Relaxed point defects in ZrGeO4 (I41/a)

Each is one defect in a periodic cell, named by the atoms that it adds and removes. Nearby atoms may have rearranged, and its site needn't be the most stable one. Unless it was free, the lattice is the bulk crystal's, which may come from another functional.

One interstitial Ag atom (AgGe10O40Zr10, net moment 1 μB), relaxed in r2SCAN with the lattice free:
61
Lattice="-7.3856 2.4965 5.323 -2.4579 -7.4349 5.3022 19.7033 9.907 -10.596" pbc="T T T"
O 15.619 9.986 -7.473
Zr 12.44 6.289 -6.672
Ge 14.785 8.702 -6.573
O 13.466 4.579 -5.757
O 13.418 9.49 -5.76
O 11.081 10.286 -4.86
O 10.963 5.192 -4.804
O 13.472 6.983 -4.823
Zr 12.37 3.659 -3.915
Ge 9.675 6.144 -3.917
Zr 12.243 8.464 -3.936
O 10.692 2.588 -3.118
O 8.939 4.805 -3.06
O 10.679 7.278 -3.092
O 9.044 9.831 -3.102
O 11.536 -0.036 -2.218
O 8.219 2.553 -2.156
O 6.529 4.891 -2.158
O 8.216 7.496 -2.185
O 11.47 4.816 -2.109
Ge 7.388 1.246 -1.288
Zr 4.897 3.72 -1.326
Zr 9.827 3.701 -1.303
Ge 7.38 6.194 -1.283
O 3.743 0.395 -0.433
O 8.692 0.362 -0.425
O 6.056 2.096 -0.449
O 3.977 5.362 -0.362
O 8.726 5.369 -0.447
O 3.764 2.901 0.445
O 1.159 -0.4 0.531
O 6.03 -0.334 0.489
O 1.149 4.643 0.473
O 6.061 4.563 0.466
Ge 2.519 -1.249 1.339
Zr 4.919 1.284 1.324
Zr 0.032 1.386 1.346
Ge 2.479 3.804 1.294
Ge 7.329 3.751 1.315
O 1.73 -2.667 2.145
O -1.743 0.233 2.111
O 3.304 0.11 2.196
O 1.66 2.523 2.189
O -1.611 5.042 2.199
Ag -0.142 -1.346 2.289
O 0.919 -5.042 3.059
O -0.792 -3.166 3.142
O -0.886 2.487 3.139
O 0.878 0.512 3.295
Zr -2.469 -3.74 3.951
Zr -2.504 1.305 4.017
Ge 0.251 -0.808 4.524
O -3.609 -2.069 4.843
O -1.315 -5.367 4.872
O -1.428 -0.221 4.981
O -3.621 -4.546 5.807
O -3.634 0.41 5.756
Ge -4.924 -3.722 6.704
Zr -2.507 -1.247 6.656
O -5.794 -5.035 7.513
Ge -7.42 -3.731 9.299

One Ge vacancy (Ge17O72Zr18), relaxed in r2SCAN:
107
Lattice="0 0 -10.5954 7.3086 -7.3086 -5.2977 -14.6172 0 10.5954" pbc="T T T"
O 5.692 -7.242 -13.72
O 3.289 -7.255 -12.802
Zr 4.886 -6.133 -11.917
Ge 2.506 -3.693 -11.903
O 3.808 -4.52 -11.029
O 1.185 -2.873 -11.024
O 3.752 -6.919 -10.158
O 1.152 -5.268 -10.126
Ge 2.454 -6.094 -9.269
Zr -0.004 -3.69 -9.237
O -1.626 -4.807 -8.407
O 3.263 -4.792 -8.396
O 1.584 -2.549 -8.398
O -4.135 -4.812 -7.543
O 0.82 -4.813 -7.476
O -0.888 -2.508 -7.463
Ge -4.922 -6.134 -6.658
Zr -2.477 -3.698 -6.664
Ge -4.918 -1.242 -6.689
Ge -0.015 -6.11 -6.606
Ge 4.885 -6.086 -6.615
Zr 2.437 -3.674 -6.608
Ge -0.019 -1.222 -6.581
O 6.234 -6.958 -5.874
O -3.605 -6.927 -5.776
O 1.298 -6.948 -5.762
O -6.191 -5.264 -5.776
O -1.322 -5.256 -5.772
O 3.542 -5.314 -5.762
O -3.611 -2.061 -5.789
O 1.248 -2.14 -5.761
O -6.163 -0.395 -5.769
O -1.289 -0.373 -5.661
O -3.601 -4.495 -4.874
O -1.344 -2.842 -4.85
O 1.29 -4.52 -4.824
O -6.186 -2.838 -4.829
Zr -2.564 -1.313 -4.064
Zr -7.31 -6.123 -3.976
Zr -2.451 -6.074 -3.972
Zr 2.45 -6.098 -3.975
Ge -4.915 -3.72 -3.978
Ge -0.004 -3.642 -3.994
Zr -7.304 -1.232 -3.963
O -4.023 -7.239 -3.092
O 0.87 -7.246 -3.111
O -5.738 -5.012 -3.122
O 4.035 -4.964 -3.09
O -0.826 -4.941 -3.119
O -8.913 -2.355 -3.114
O -4.067 -2.391 -3.146
O 0.77 -2.305 -3.125
O -5.66 -0.105 -3.107
O -3.136 -0.078 -2.298
O -6.494 -7.292 -2.223
O -1.561 -7.199 -2.206
O 1.626 -4.96 -2.173
O -3.27 -4.925 -2.235
O -11.334 -2.378 -2.168
O -6.47 -2.373 -2.174
O -1.597 -2.283 -2.216
O -8.137 -0.096 -2.195
O -8.144 -4.986 -2.12
Ge -2.421 -3.646 -1.369
Zr -4.887 -6.176 -1.27
Zr 0.014 -6.081 -1.328
Ge -7.305 -3.672 -1.267
Zr 0.092 -1.338 -1.251
Zr -9.764 -1.216 -1.331
Zr -4.871 -1.225 -1.335
O -5.934 -4.465 -0.493
O -1.108 -4.462 -0.491
O -3.704 -2.79 -0.493
O -8.607 -2.786 -0.448
O -5.789 -7.027 0.32
O -3.673 -5.224 0.419
O -6.014 -2.055 0.446
O -3.706 -0.387 0.421
O -8.605 -0.349 0.448
O -1.082 -6.909 0.476
O -1.112 -2.073 0.487
O -10.899 -2.05 0.464
O -13.46 -0.408 0.464
O -8.464 -5.068 0.616
Ge -2.438 -6.123 1.297
Zr -4.898 -3.708 1.25
Ge -2.446 -1.253 1.319
Ge -7.312 -1.204 1.305
Zr -9.766 -3.595 1.386
Ge -12.181 -1.233 1.372
O -7.499 -5.692 1.478
O -6.679 -4.699 2.083
O -3.311 -2.539 2.166
O -8.2 -2.422 2.234
O -5.743 -2.566 3.081
O -10.624 -2.478 3.105
O -8.998 -4.681 3.206
Ge -9.677 -1.225 3.929
Zr -7.347 -3.665 3.999
O -8.43 -2.065 4.857
O -10.881 -0.377 4.858
O -11.061 -2.859 5.737
O -8.467 -4.531 5.798
Zr -12.211 -1.149 6.539
Ge -9.767 -3.651 6.633
O -10.6 -0.064 7.504
O -13.123 -0.098 8.388
